Relaxed structures from a DFT study of an O vacancy near the interface of HfO2/SiO2 on Si(110)

They can include metastable forms and reference structures, such as a clean host or a free molecule. Learned potentials proposed many of the starting structures, and made any amorphous part.

A periodic cell (H8Hf68O259Si244, charge +2), relaxed in HSE06:
579
Lattice="10.8885 11.549 0 -10.8885 11.549 0 -0.6497 0.8591 35.8661" pbc="T T T"
Si 2.397 5.857 0.188
Si 2.403 17.389 0.231
Si -2.877 6.016 0.253
Si 1.174 7.909 0.331
Si -4.193 7.981 0.275
Si 6.711 7.974 0.281
Si -8.35 9.87 0.305
Si 2.531 9.864 0.258
Si 6.762 15.516 0.345
Si -2.871 17.549 0.3
Si -2.99 10.035 0.361
Si 7.903 10.034 0.356
Si -4.127 15.51 0.36
Si 1.196 19.451 0.366
Si 1.112 3.941 0.548
Si -4.39 11.926 0.539
Si 6.502 11.925 0.548
Si 8.099 13.604 0.535
Si -8.307 13.681 0.49
Si 2.582 13.678 0.498
Si -9.671 11.777 0.583
Si 1.223 11.773 0.576
Si -2.787 13.599 0.551
Si 1.105 15.483 0.586
Si 3.93 5.962 2.088
Si 3.934 17.507 2.111
Si -1.554 5.978 2.249
Si -5.586 7.907 2.2
Si 5.307 7.905 2.199
Si 3.892 9.796 2.221
Si -0.171 7.914 2.287
Si -6.995 9.799 2.255
Si -1.565 9.848 2.281
Si -5.535 15.616 2.28
Si 5.359 15.616 2.275
Si -1.553 17.527 2.293
Si -0.166 19.462 2.31
Si -1.559 21.397 2.28
Si -1.454 2.102 2.428
Si -0.196 4.058 2.446
Si -5.707 11.755 2.415
Si 5.181 11.75 2.419
Si -6.954 13.727 2.388
Si 3.939 13.725 2.39
Si -0.136 0.173 2.462
Si -0.137 11.719 2.458
Si -1.46 13.647 2.451
Si -0.204 15.602 2.48
Si 2.594 5.986 4.114
Si 2.591 17.532 4.128
Si -2.877 5.993 4.189
Si -4.267 7.888 4.166
Si 1.192 7.888 4.205
Si 6.619 7.89 4.176
Si -8.321 9.792 4.215
Si -2.896 9.804 4.218
Si 2.569 9.79 4.192
Si 7.995 9.803 4.217
Si -4.226 15.621 4.233
Si 6.664 15.619 4.224
Si -2.88 17.544 4.227
Si 1.192 19.437 4.228
Si 1.211 4.089 4.299
Si -9.636 11.734 4.299
Si -4.245 11.732 4.25
Si 1.25 11.731 4.3
Si 6.643 11.729 4.254
Si -8.345 13.707 4.271
Si -2.908 13.667 4.284
Si 2.542 13.705 4.271
Si 7.981 13.667 4.258
Si 1.209 15.636 4.327
Si -1.52 5.982 6.114
Si 3.919 5.976 6.092
Si -5.605 7.884 6.097
Si -0.143 7.888 6.144
Si 5.283 7.887 6.109
Si -6.945 9.808 6.13
Si -1.522 9.804 6.138
Si 3.937 9.808 6.123
Si -5.606 11.745 6.149
Si 10.725 11.739 6.145
Si -5.598 15.612 6.136
Si 5.286 15.607 6.127
Si 3.918 17.522 6.096
Si -1.522 21.355 6.141
Si -1.515 2.125 6.162
Si -0.16 4.063 6.204
Si -0.163 11.736 6.156
Si 5.279 11.742 6.155
Si -6.946 13.684 6.153
Si -1.514 13.675 6.192
Si 3.937 13.68 6.151
Si -0.163 15.614 6.238
Si -1.523 17.534 6.155
Si -0.144 19.439 6.164
Si -2.892 5.974 8.011
Si -4.265 7.879 8.018
Si 6.618 7.886 8.04
Si -9.646 11.74 7.999
Si 1.233 11.737 8.021
Si 6.644 15.593 8.046
Si 1.22 4.048 8.117
Si 2.586 5.963 8.059
Si 1.236 7.898 8.053
Si -8.295 9.818 8.061
Si -2.907 9.802 8.05
Si 2.59 9.816 8.061
Si 7.98 9.804 8.055
Si 6.636 11.744 8.071
Si -4.242 11.75 8.056
Si -8.304 13.68 8.067
Si -2.88 13.679 8.116
Si 2.573 13.675 8.061
Si 8.002 13.671 8.078
Si -4.238 15.602 8.058
Si -2.89 17.532 8.062
Si 2.583 17.508 8.061
Si 1.239 19.448 8.07
Si 1.215 15.596 8.154
Si -0.179 23.268 9.822
Si -1.468 5.99 9.869
Si -5.628 7.874 9.935
Si -0.191 11.725 9.853
Si -1.466 17.546 9.932
Si -1.472 2.112 9.966
Si -0.155 4.066 10.034
Si 3.93 5.934 10.019
Si -0.133 7.909 9.954
Si 5.266 7.879 9.969
Si -6.946 9.815 10.008
Si -1.528 9.809 9.954
Si 3.918 9.815 10.027
Si 5.273 11.742 9.988
Si -5.602 11.753 9.963
Si -6.968 13.688 10.007
Si -1.475 13.672 10.026
Si 3.897 13.673 9.998
Si -5.562 15.584 9.998
Si 5.309 15.561 9.986
Si 3.925 17.47 10.014
Si -0.127 19.464 9.977
Si -1.525 21.36 9.956
Si -0.154 15.619 10.089
Si -2.826 5.988 11.733
Si -9.695 11.702 11.655
Si 1.12 11.727 11.734
Si -4.187 7.882 11.768
Si 6.716 7.867 11.813
Si -4.196 11.779 11.832
Si -8.489 13.708 11.828
Si 2.372 13.706 11.816
Si 6.864 15.548 11.775
Si -4.015 15.582 11.799
Si -2.763 17.545 11.849
Si 1.237 7.853 11.872
Si -8.316 9.822 11.942
Si -2.853 9.824 11.906
Si 2.509 9.832 11.949
Si 8.037 9.813 11.911
Si 6.665 11.751 11.876
Si 8.127 13.583 11.92
Si 1.26 19.416 11.882
Si 2.567 5.944 11.971
Si -2.767 13.623 11.996
Si 2.545 17.479 11.956
Si 1.071 4.069 12.059
Si 1.041 15.604 12.146
Si 3.846 13.864 13.549
Si 5.374 15.636 13.493
Si -5.5 15.651 13.516
Si 5.142 11.944 13.642
Si -5.703 11.989 13.583
Si -7.031 13.89 13.586
Si -0.043 23.167 13.579
Si -1.64 5.949 13.716
Si -0.135 7.743 13.745
Si -5.501 7.998 13.676
Si 5.38 8.015 13.707
Si -6.759 9.934 13.739
Si -0.157 11.728 13.667
Si 4.074 17.553 13.744
Si 4.085 6.002 13.794
Si -1.41 9.688 13.803
Si 4.037 9.89 13.756
Si -0.039 19.33 13.809
Si -1.396 21.209 13.788
Si -1.507 1.857 13.946
Si -1.55 17.526 13.863
Si -0.398 3.993 14.028
Si -1.677 13.454 14.146
Si -0.375 15.527 14.232
O -9.555 11.641 14.546
O 1.194 11.933 14.658
H -2.614 6.114 14.832
H -4.968 12.24 14.826
H 5.833 12.213 14.908
O -4.562 8.282 15.003
O 6.303 8.367 15.028
H -2.536 17.759 14.956
O -7.568 14.321 15.123
O 3.257 14.327 15.058
O 0.692 7.677 15.202
O -2.182 9.35 15.234
O 8.437 12.889 15.214
O -5.231 15.504 15.185
O 5.598 15.508 15.176
O 3.478 17.039 15.234
O 0.867 19.409 15.216
O -2.154 20.91 15.233
O 3.527 5.466 15.285
O 3.642 9.608 15.348
O -6.97 9.767 15.381
O -2.654 12.994 15.435
O 0.282 4.287 15.529
O 0.39 15.759 15.721
Si -6.753 15.576 15.828
Si 4.054 15.591 15.756
Si -3.63 9.21 15.925
Si 7.288 9.244 15.946
Si -9.593 11.52 16.138
O 0.34 10.104 16.185
O -4.083 10.755 16.163
O 6.884 10.816 16.162
Si 1.158 11.487 16.189
Si 0.729 8.578 16.524
Si 7.844 12.097 16.486
O 0.449 21.729 16.468
Si -3.316 12.115 16.646
Si 0.982 20.203 16.606
O -10.294 12.835 16.694
Si 3.271 9.806 16.887
Si -7.397 9.984 16.897
O 2.568 11.277 16.939
O -8.182 11.402 16.906
O 0.342 12.556 17.039
Si -0.062 4.579 17.06
O 2.189 8.631 17.23
O 2.49 20.284 17.197
O -1.49 5.354 17.278
O 7.016 13.207 17.345
O 3.93 15.413 17.345
Si 0.124 16.046 17.281
O -3.659 8.442 17.358
O 7.278 8.495 17.372
O -6.799 15.478 17.424
O 8.954 11.516 17.509
O -1.203 16.969 17.469
O -0.39 8.157 17.607
O -4.372 12.959 17.574
O -2.164 11.61 17.676
O 1.09 5.469 17.775
O 0.085 19.546 17.752
O -0.317 3.23 17.914
O 4.405 9.78 18.03
Si 0.584 1.933 18.148
O -6.344 10.058 18.131
O -0.283 14.717 18.108
O 1.368 16.709 18.101
Si 0.388 13.314 18.429
Si -2.251 5.557 18.657
O -3.852 5.776 18.661
O 4.84 12.591 18.69
O -3.629 17.396 18.703
Si 6.384 13.105 18.814
Si -2.035 17.274 18.793
O -8.89 13.868 18.865
Hf 3.829 14.232 18.873
O 1.925 13.451 19.005
Hf -4.065 7.875 19.135
Si -0.495 8.008 19.191
Si -4.393 13.338 19.158
Hf -3.887 19.476 19.202
O -1.866 7.058 19.327
O -10.846 12.415 19.28
Hf -7.2 15.322 19.331
O -1.741 18.844 19.284
Si -0.225 19.502 19.315
Si 1.309 5.783 19.374
Hf 9.248 11.077 19.373
O 5.995 14.63 19.38
O -3.541 14.662 19.425
Hf -1.89 11.097 19.524
Si 4.316 9.564 19.646
O 2.864 5.618 19.714
O -6.067 8.078 19.707
Si -6.644 9.646 19.687
O -0.258 12.54 19.71
Si 1.591 17.04 19.701
O -2.133 4.384 19.798
O 0.816 7.29 19.754
O 4.909 7.997 19.762
O 7.358 12.289 19.826
O -5.891 13.637 19.798
O -3.303 9.528 19.922
O 7.839 9.641 19.874
O -0.676 9.405 19.993
O -3.695 12.111 20.019
O 0.78 18.454 20.028
O -0.38 20.971 19.993
O -1.709 16.418 20.129
O 3.155 17.251 20.063
O 0.377 4.792 20.186
O 2.87 9.943 20.246
O -8.143 9.964 20.165
O -5.81 16.393 20.489
Hf -3.958 4.513 20.606
O 5.398 10.307 20.569
O 0.901 15.841 20.556
Hf -3.809 16.112 20.747
O -5.734 10.287 20.849
Hf -9.321 12.969 20.794
O 3.437 14.269 20.858
O -4.573 6.394 21.004
O -4.077 18.284 21.032
O -7.98 14.53 21.076
Hf 1.62 12.972 21.157
Hf 4.573 6.685 21.436
O 9.091 11.431 21.401
Hf 4.245 18.326 21.436
O 0.116 2.432 21.597
Hf 7 10.892 21.567
O -1.924 11.237 21.574
Hf -4.035 10.778 21.727
Hf -0.671 4.38 21.829
O -10.149 11.283 21.853
Hf -0.624 15.981 21.911
O 3.114 7.975 22.029
O 0.711 11.26 21.97
O -7.794 12.183 21.968
Hf -6.389 13.726 22.019
O -1.409 7.433 22.141
O -4.541 14.692 22.113
O 6.204 14.762 22.059
O 3.033 19.675 22.075
O -2.739 5.032 22.21
Hf -0.987 9.372 22.234
Hf 2.448 9.971 22.214
Hf -8.388 10.165 22.197
O 3.079 12.113 22.204
O -1.242 19.187 22.18
Hf -0.827 21.147 22.227
Hf 4.507 13.697 22.413
O -2.65 16.615 22.483
O -3.148 9.141 22.607
O 7.842 9.363 22.612
O 5.609 11.992 22.632
O -5.265 12.097 22.698
O 0.914 13.908 22.727
O -1.565 14.318 22.69
O 3.435 5.587 22.77
Hf -3.224 7.005 22.79
O 3.295 17.232 22.844
Hf -3.017 18.703 22.789
O 0.556 5.429 22.859
O 0.91 8.739 22.885
Hf -0.854 1.095 23.028
O 0.438 17.145 22.992
O 0.968 20.499 23.041
O 5.687 7.419 23.098
O -5.286 7.489 23.131
O -1.578 3.047 23.206
Hf -0.839 12.401 23.217
Hf 1.764 6.909 23.374
Hf 1.649 18.63 23.497
O 8.036 12.49 23.738
O 3.721 9.953 23.836
O -7.08 10.084 23.831
Hf -3.375 14.419 23.775
O -7.161 14.528 23.776
Hf 7.413 14.467 23.806
O 3.516 14.682 23.814
O -0.991 22.294 23.834
O -1.094 10.47 23.901
O -2.74 12.444 23.901
O -10.24 13.129 24.222
O -4.914 16.275 24.459
O 5.875 16.285 24.464
Hf 4.934 8.448 24.633
O -4.578 10.137 24.631
O 6.247 10.118 24.636
Hf 4.853 11.56 24.586
Hf -6.864 16.538 24.583
Hf 3.9 16.596 24.648
O -2.625 6.592 24.69
Hf -6.018 8.534 24.657
Hf -5.873 11.694 24.656
O 5.75 13.465 24.684
O -2.542 18.203 24.739
O 3.346 7.102 24.775
O -4.89 13.479 24.848
Hf 1.791 13.959 24.817
O 3.283 18.749 24.834
O 0.108 12.772 24.974
Hf -8.73 13.926 25.008
Hf 8.307 10.715 25.241
O 3.029 12.418 25.24
O 0.706 6.75 25.271
O 2.149 4.386 25.381
Hf -2.613 10.476 25.398
O -7.656 12.273 25.448
O 1.98 15.952 25.385
O 0.659 18.441 25.368
O 7.714 14.976 25.715
O -2.959 15.058 25.671
O -1.45 20.714 25.802
O -1.212 9.085 25.936
O -5.083 7.07 26.043
Hf -1.095 7.22 26.005
Hf -3.737 16.988 26.002
O -5.024 18.657 26.009
Hf -3.834 5.43 26.068
Hf -1.152 18.896 26.103
O 9.351 12.12 26.157
O -2.055 11.983 26.478
O 4.572 9.286 26.612
O 5.111 11.896 26.619
O 3.888 5.531 26.738
O -6.306 9.302 26.681
Hf 6.16 13.912 26.723
O 3.781 17.081 26.747
O -5.473 11.857 26.752
Hf -4.476 13.924 26.79
Hf 1.735 5.778 26.893
O 1.483 13.642 26.903
Hf 1.638 17.328 26.93
O 7.382 10.404 27.022
Hf -0.173 12.103 27.048
O -9.358 13.497 26.963
O -3.485 9.732 27.061
O -6.555 14.15 27.211
O 4.206 14.195 27.242
O -2.307 6.093 27.277
Hf -10.91 12.023 27.32
O 1.639 10.866 27.366
Hf 3.137 12.379 27.414
O -4.706 15.873 27.392
O 6.073 15.854 27.438
O -2.361 17.754 27.354
Hf 4.506 7.42 27.524
O -9.113 10.806 27.549
O 0.152 4.63 27.6
Hf -6.425 7.425 27.55
O 2.488 7.66 27.625
Hf -7.552 12.315 27.562
O 0.044 16.236 27.613
O 2.458 19.182 27.694
O -0.028 7.296 27.84
Hf 5.73 10.328 27.934
O -0.081 18.946 27.938
Hf -5.021 10.225 28.023
Hf 1.044 9.049 28.241
O 6.77 13.205 28.43
Hf 1.135 20.573 28.4
O 2.453 4.585 28.519
O -0.605 10.432 28.458
O -0.517 13.316 28.49
Hf -6.487 15.789 28.459
Hf 4.276 15.815 28.5
O -4.162 13.449 28.648
O 2.339 16.159 28.551
O -0.55 21.955 28.559
O -0.405 1.74 28.683
Hf 1.038 3.087 28.782
Hf 0.931 14.616 28.754
O 5.514 8.565 28.937
Hf -1.136 5.67 28.963
O -5.471 8.528 29.027
O 4.223 11.472 28.981
Hf -1.2 17.246 29.014
O -6.514 11.466 29.121
O -5.991 17.668 29.086
O 4.833 17.663 29.107
O -8.235 13.386 29.315
O 2.528 13.385 29.28
O -2.988 11.397 29.494
O 8.023 11.385 29.635
O -2.667 4.698 29.75
Si -1.547 10.668 29.772
O -2.692 16.212 29.796
Si 7.254 12.778 29.909
Si -1.462 22.201 29.907
Si -3.63 12.812 30.012
O 1.586 8.953 30.066
O 0.156 4.373 30.166
O 0.112 15.924 30.169
O 1.712 20.5 30.203
O -2.028 9.25 30.28
O 4.592 14.87 30.345
O -6.235 14.906 30.356
O -1.9 20.766 30.374
O -1.149 6.893 30.505
Hf 4.028 12.71 30.589
O 8.261 13.813 30.59
O -1.17 18.383 30.619
Hf -5.554 7.219 30.74
Hf 5.342 7.254 30.691
Hf -6.771 12.742 30.701
O -2.55 13.779 30.69
O -0.667 11.491 30.834
O 5.965 12.499 30.828
O -0.515 22.995 30.929
O -4.85 12.517 31.014
Si -2.772 3.798 31.08
Si -2.751 15.327 31.141
O -3.683 7.424 31.182
Si -2.159 7.938 31.192
O 3.898 8.431 31.25
O -3.697 19.041 31.199
Si -2.153 19.469 31.275
O -6.901 8.423 31.46
Si 2.312 8.478 31.459
O 0.377 2.321 31.631
O 0.337 13.859 31.589
Si 2.396 20.028 31.612
Si 0.006 3.903 31.736
Si 0.006 15.451 31.738
Si -5.731 15.639 31.766
Si 5.125 15.599 31.755
O 4.743 17.14 31.76
O -6.089 17.187 31.76
O 1.765 7.02 31.894
O -4.137 15.478 31.936
O 6.728 15.493 31.872
O 1.814 18.57 31.983
O -1.547 4.112 32.115
O 3.245 11.761 32.099
Si -0.323 12.44 32.086
O -7.595 11.771 32.175
Si -11.134 12.448 32.156
O -1.532 15.675 32.168
O 1.96 9.491 32.647
O 1.071 4.651 32.681
O -1.805 8.395 32.697
O 1.09 16.181 32.68
O 4.399 14.622 32.84
O -6.495 14.653 32.83
O -1.836 19.91 32.788
O 1.992 21.059 32.767
O -1.659 12.673 32.948
O 9.261 12.682 32.944
O 0.793 11.749 32.997
Si 2.217 11.015 33.108
O -10.027 11.805 33.112
Si 1.264 6.196 33.186
Si -8.614 11.039 33.2
Si 1.286 17.709 33.235
O -0.211 6.617 33.653
O -0.187 18.144 33.695
Si -1.308 7.713 34.06
Si -1.289 19.225 34.126
O 2.251 6.424 34.465
Si -1.921 12.697 34.536
Si 8.955 12.703 34.528
Si -6.538 14.605 34.472
Si 4.345 14.593 34.477
O 2.267 17.918 34.52
O 2.669 10.959 34.668
O -2.517 6.961 34.818
O -8.151 10.98 34.754
H -5.744 8.823 34.949
O -2.702 11.329 34.93
O 8.171 11.334 34.91
O 8.147 14.046 34.942
O -8.077 14.611 34.949
O 5.118 15.944 34.947
O -2.474 18.452 34.895
O -0.614 8.835 34.989
H 5.16 8.804 34.954
O -5.843 13.241 35.008
O 5.03 13.229 35.025
O -2.716 14.041 34.973
O 2.804 14.613 34.953
O -5.767 15.955 34.951
O -0.6 20.367 35.033
O -0.504 1.241 35.231
O -0.471 12.778 35.2
H -0.477 4.629 35.271
H -0.481 16.18 35.306
